Relaxed point defects in IrRu2Li3Al6 (P-3m1)

Each is one defect in a periodic cell, named by the atoms that it adds and removes. Nearby atoms may have rearranged, and its site needn't be the most stable one. Unless it was free, the lattice is the bulk crystal's, which may come from another functional.

One interstitial H atom (Al24HIr4Li12Ru8), relaxed in r2SCAN with the lattice free:
49
Lattice="4.2451 -7.3551 -0.0008 0.0003 0.0013 10.402 -12.7381 7.3524 -10.4015" pbc="T T T"
Li -8.485 2.303 -8.748
Li -10.616 6.109 -8.663
Ru -4.245 -2.415 -6.88
Ru -6.386 1.221 -6.908
Al -8.497 2.429 -6.072
Al -10.633 6.128 -6.068
Li -4.248 -0.009 -5.191
Li -6.375 3.669 -5.195
Al -6.37 1.219 -4.304
Al -8.495 4.899 -4.284
Ru -2.12 -1.229 -3.462
Ru -8.495 2.442 -3.478
Ru -10.625 6.125 -3.466
Al -4.251 -0.007 -2.593
Al -6.371 3.667 -2.595
Li -0.003 -2.468 -1.714
Li -6.373 1.214 -1.716
Li -2.129 1.214 -1.714
Li -8.495 4.897 -1.731
Al -2.12 -1.245 -0.87
Al -8.498 2.444 -0.889
Al -4.251 2.438 -0.878
Al -10.624 6.11 -0.87
Ir 2.117 -3.694 0.002
Ir -4.249 -0.017 0.004
Ir -0.004 -0.016 0.008
Ir -6.376 3.658 0.009
Al -8.493 4.898 0.833
Al -0.005 -2.464 0.886
Al -6.356 1.202 0.886
Al -2.142 1.209 0.89
Li -2.133 -1.242 1.741
Li -4.256 2.44 1.717
H -8.624 3.773 2.46
Al 2.079 -3.71 2.601
Al -4.252 0.015 2.605
Al -0.005 -0.035 2.622
Al -6.347 3.655 2.605
Ru -0.002 -2.47 3.497
Ru -2.118 1.219 3.497
Al -2.105 -1.226 4.338
Al -4.252 2.432 4.316
Li 2.12 -3.684 5.205
Li -0.002 -0.006 5.225
Al -0.005 -2.462 6.1
Al -2.127 1.221 6.1
Ru -4.249 2.442 6.918
Al 2.119 -3.685 7.804
Al -0.004 -0.008 7.818
